Relaxed structures: P-3m1 SnS2(0001) on R-3 La4Ti3O12(0001)

7 cells of SnS2(0001) on 3 of La4Ti3O12(0001), with [1-540] along [10-10]; the film is strained by −0.8% and −0.8% in the plane and +1.2% along its normal. The learned potential PET-MAD placed the film on the substrate, for up to three pairs of terminations. DFT then relaxed up to 6 Å on each side of the interface, with the rest of the substrate held and the rest of the film rigid, and the same atoms of each slab alone.

The interface (36 La, 108 O, 56 S, 28 Sn and 27 Ti atoms), relaxed in r2SCAN+rVV10:
255
Lattice="0 9.6121 0 -8.3244 -4.8061 0 0 0 61.44" pbc="T T F"
La -2.775 -1.595 6.828
La -5.55 3.211 6.828
La 0 3.211 6.828
O -7.151 -3.61 6.859
O -5.1 -1.613 6.858
O -7.169 0.423 6.858
O -1.62 0.423 6.858
O -4.377 1.196 6.859
O -7.875 3.193 6.858
O -2.325 3.193 6.858
O -4.394 5.229 6.858
O -1.602 6.003 6.859
Ti -5.551 -3.203 7.638
Ti -2.776 1.603 7.638
Ti -0.001 6.41 7.638
La -5.551 0.001 8.766
La -0.001 0.001 8.766
La -2.776 4.807 8.766
O -6.79 -2.079 8.972
O -3.133 -0.038 8.969
O -6.735 2.112 8.978
O -1.185 2.112 8.978
O -4.015 2.727 8.972
O -5.908 4.768 8.969
O -0.358 4.768 8.969
O -3.96 6.918 8.978
O -1.24 7.533 8.972
Ti -2.774 -1.602 10.11
Ti -5.549 3.204 10.11
Ti 0 3.204 10.11
O -7.986 -3.192 11.163
O -4.315 -1.093 11.166
O -7.105 -0.512 11.155
O -1.555 -0.512 11.155
O -5.211 1.615 11.163
O -7.09 3.713 11.166
O -1.54 3.713 11.166
O -4.33 4.294 11.155
O -2.436 6.421 11.163
La -5.55 -3.204 11.262
La -2.775 1.602 11.262
La 0 6.408 11.262
Ti -5.55 0 12.446
Ti 0 0 12.446
Ti -2.775 4.806 12.446
O -5.916 -1.638 13.261
O -3.948 0.502 13.261
O -6.785 1.136 13.261
O -1.236 1.136 13.261
O -3.141 3.168 13.261
O -6.723 5.308 13.261
O -1.173 5.308 13.261
O -4.01 5.942 13.261
O -0.366 7.974 13.261
La -2.775 -1.602 13.564
La -5.55 3.204 13.564
La 0 3.204 13.564
La -5.55 -3.204 15.262
La -2.775 1.602 15.262
La 0 6.408 15.262
O -7.958 -3.168 15.564
O -4.314 -1.136 15.564
O -7.151 -0.502 15.564
O -1.602 -0.502 15.564
O -5.183 1.638 15.564
O -7.089 3.67 15.564
O -1.539 3.67 15.564
O -4.377 4.304 15.564
O -2.409 6.444 15.564
Ti -5.55 0 16.38
Ti 0 0 16.38
Ti -2.775 4.806 16.38
La -2.775 -1.602 17.563
La -5.55 3.204 17.563
La 0 3.204 17.563
O -5.87 -1.604 17.68
O -4 0.525 17.68
O -6.778 1.079 17.68
O -1.229 1.079 17.68
O -3.095 3.202 17.68
O -6.775 5.331 17.68
O -1.226 5.331 17.68
O -4.004 5.885 17.68
O -0.32 8.008 17.68
Ti -5.55 -3.204 18.76
Ti -2.775 1.602 18.76
Ti 0 6.408 18.76
O -7.096 -2.681 19.839
O -4.324 -2.127 19.839
O -8.004 0.002 19.839
O -2.454 0.002 19.839
O -4.321 2.125 19.839
O -7.099 2.679 19.839
O -1.549 2.679 19.839
O -5.229 4.808 19.839
O -1.546 6.931 19.839
La -5.55 0 19.956
La 0 0 19.956
La -2.775 4.806 19.956
Ti -2.775 -1.602 21.14
Ti -5.55 3.204 21.14
Ti 0 3.204 21.14
O -6.723 -1.1 21.955
O -4.01 -0.466 21.955
O -5.916 1.566 21.955
O -0.366 1.566 21.955
O -3.948 3.706 21.955
O -6.785 4.34 21.955
O -1.236 4.34 21.955
O -3.141 6.372 21.955
O -1.173 8.512 21.955
La -5.55 -3.204 22.258
La -2.775 1.602 22.258
La 0 6.408 22.258
La -5.55 0 23.956
La 0 0 23.956
La -2.775 4.806 23.956
O -7.089 -2.738 24.258
O -4.377 -2.104 24.258
O -7.958 0.036 24.258
O -2.409 0.036 24.258
O -4.314 2.068 24.258
O -7.151 2.702 24.258
O -1.602 2.702 24.258
O -5.183 4.842 24.258
O -1.539 6.874 24.258
Ti -2.775 -1.602 25.074
Ti -5.55 3.204 25.074
Ti 0 3.204 25.074
La -2.775 1.604 26.265
La -5.549 6.407 26.268
La 0.001 6.408 26.266
O -6.767 -1.08 26.365
O -4.003 -0.508 26.361
O -5.874 1.597 26.366
O -0.33 1.593 26.362
O -3.991 3.725 26.364
O -6.78 4.289 26.367
O -1.229 4.29 26.367
O -3.103 6.403 26.368
O -1.219 8.53 26.367
Ti -5.547 -0.002 27.417
Ti 0.001 0.003 27.417
Ti -2.776 4.805 27.422
O -7.129 -3.714 28.535
O -5.194 -1.581 28.532
O -7.08 0.493 28.541
O -1.535 0.493 28.549
O -7.986 3.236 28.55
O -4.315 5.29 28.543
O -1.582 5.889 28.543
O -4.358 1.083 28.555
O -2.432 3.232 28.552
La -8.321 -1.599 28.736
La -5.552 3.205 28.741
La -2.772 8.007 28.737
Ti -5.55 -3.205 29.874
Ti -8.323 1.6 29.879
Ti -2.771 1.606 29.886
O -6.685 -2.004 30.656
La -5.542 0.014 30.713
O -3.208 0.017 30.686
O -6.73 2.029 30.666
O -1.173 2.015 30.681
O -3.924 2.781 30.687
O -6.019 4.83 30.674
La -2.762 4.804 30.732
O -0.425 4.81 30.66
O -3.95 6.799 30.67
O -1.169 7.564 30.675
La -0.015 9.601 30.716
S -7.353 -2.501 33.748
S -2.594 1.627 33.731
S -4.955 4.382 33.747
S -3.79 -1.797 33.753
S -6.155 0.922 33.768
S -1.429 5.066 33.758
S -0.204 8.509 33.766
Sn -2.221 -0.417 35.225
Sn -8.147 1.625 35.224
Sn -4.548 2.329 35.218
Sn -1.011 2.977 35.215
Sn -6.951 5.08 35.242
Sn -5.754 -1.13 35.251
Sn -3.398 5.746 35.252
S -7.762 -0.429 36.687
S -4.184 0.272 36.718
S -0.622 0.935 36.713
S -6.552 2.992 36.678
S -2.976 3.683 36.717
S -5.37 6.433 36.738
S -1.79 7.133 36.693
S -7.351 -2.49 39.759
S -3.783 -1.803 39.759
S -6.162 0.943 39.759
S -2.594 1.63 39.759
S -4.973 4.376 39.759
S -1.405 5.063 39.759
S -0.216 8.496 39.759
Sn -5.765 -1.118 41.235
Sn -2.198 -0.431 41.235
Sn -8.144 1.629 41.235
Sn -4.576 2.315 41.235
Sn -1.008 3.002 41.235
Sn -6.954 5.062 41.235
Sn -3.387 5.748 41.235
S -7.747 -0.433 42.711
S -4.18 0.254 42.711
S -0.612 0.941 42.711
S -6.558 3 42.711
S -2.99 3.687 42.711
S -5.369 6.433 42.711
S -1.801 7.12 42.711
S -7.351 -2.49 45.757
S -3.783 -1.803 45.757
S -6.162 0.943 45.757
S -2.594 1.63 45.757
S -4.973 4.376 45.757
S -1.405 5.063 45.757
S -0.216 8.496 45.757
Sn -5.765 -1.118 47.233
Sn -2.198 -0.431 47.233
Sn -8.144 1.629 47.233
Sn -4.576 2.315 47.233
Sn -1.008 3.002 47.233
Sn -6.954 5.062 47.233
Sn -3.387 5.748 47.233
S -7.747 -0.433 48.709
S -4.18 0.254 48.709
S -0.612 0.941 48.709
S -6.558 3 48.709
S -2.99 3.687 48.709
S -5.369 6.433 48.709
S -1.801 7.12 48.709
S -7.351 -2.491 51.729
S -3.784 -1.804 51.729
S -6.162 0.942 51.729
S -2.595 1.629 51.729
S -4.973 4.375 51.729
S -1.405 5.061 51.729
S -0.216 8.494 51.729
Sn -5.769 -1.118 53.203
Sn -2.201 -0.431 53.203
Sn -8.147 1.628 53.203
Sn -4.58 2.315 53.203
Sn -1.012 3.002 53.203
Sn -6.958 5.061 53.203
Sn -3.39 5.748 53.203
S -7.751 -0.433 54.678
S -4.183 0.254 54.678
S -0.616 0.94 54.678
S -6.562 3 54.678
S -2.994 3.687 54.678
S -5.373 6.433 54.678
S -1.805 7.119 54.678

The strained slab of P-3m1 SnS2(0001) alone (56 S and 28 Sn atoms), relaxed in r2SCAN+rVV10:
84
Lattice="0 9.6121 0 -8.3244 -4.8061 0 0 0 34.56" pbc="T T F"
S -7.329 -2.485 6.838
S -3.761 -1.799 6.838
S -6.14 0.948 6.838
S -2.572 1.634 6.838
S -4.951 4.38 6.838
S -1.383 5.067 6.838
S -0.194 8.5 6.838
Sn -5.742 -1.111 8.313
Sn -2.175 -0.425 8.313
Sn -8.121 1.635 8.313
Sn -4.553 2.321 8.313
Sn -0.985 3.008 8.313
Sn -6.931 5.068 8.313
Sn -3.364 5.754 8.313
S -7.725 -0.426 9.788
S -4.157 0.26 9.788
S -0.59 0.947 9.788
S -6.536 3.007 9.788
S -2.968 3.693 9.788
S -5.346 6.44 9.788
S -1.779 7.126 9.788
S -7.33 -2.485 12.802
S -3.763 -1.799 12.802
S -6.141 0.948 12.802
S -2.574 1.634 12.802
S -4.952 4.381 12.802
S -1.385 5.067 12.802
S -0.195 8.5 12.802
Sn -5.745 -1.113 14.278
Sn -2.177 -0.427 14.278
Sn -8.123 1.633 14.278
Sn -4.556 2.32 14.278
Sn -0.988 3.006 14.278
Sn -6.934 5.066 14.278
Sn -3.367 5.753 14.278
S -7.727 -0.428 15.754
S -4.159 0.259 15.754
S -0.592 0.945 15.754
S -6.538 3.005 15.754
S -2.97 3.691 15.754
S -5.348 6.438 15.754
S -1.781 7.124 15.754
S -7.33 -2.485 18.8
S -3.763 -1.799 18.8
S -6.141 0.948 18.8
S -2.574 1.634 18.8
S -4.952 4.381 18.8
S -1.385 5.067 18.8
S -0.195 8.5 18.8
Sn -5.745 -1.113 20.276
Sn -2.177 -0.427 20.276
Sn -8.123 1.633 20.276
Sn -4.556 2.32 20.276
Sn -0.988 3.006 20.276
Sn -6.934 5.066 20.276
Sn -3.367 5.753 20.276
S -7.727 -0.428 21.752
S -4.159 0.259 21.752
S -0.592 0.945 21.752
S -6.538 3.005 21.752
S -2.97 3.691 21.752
S -5.348 6.438 21.752
S -1.781 7.124 21.752
S -7.331 -2.487 24.772
S -3.764 -1.8 24.772
S -6.142 0.946 24.772
S -2.574 1.633 24.772
S -4.953 4.379 24.772
S -1.385 5.066 24.772
S -0.196 8.499 24.772
Sn -5.748 -1.113 26.247
Sn -2.181 -0.427 26.247
Sn -8.127 1.633 26.247
Sn -4.559 2.32 26.247
Sn -0.992 3.006 26.247
Sn -6.938 5.066 26.247
Sn -3.37 5.752 26.247
S -7.731 -0.429 27.722
S -4.163 0.258 27.722
S -0.596 0.945 27.722
S -6.541 3.004 27.722
S -2.974 3.691 27.722
S -5.352 6.437 27.722
S -1.785 7.124 27.722
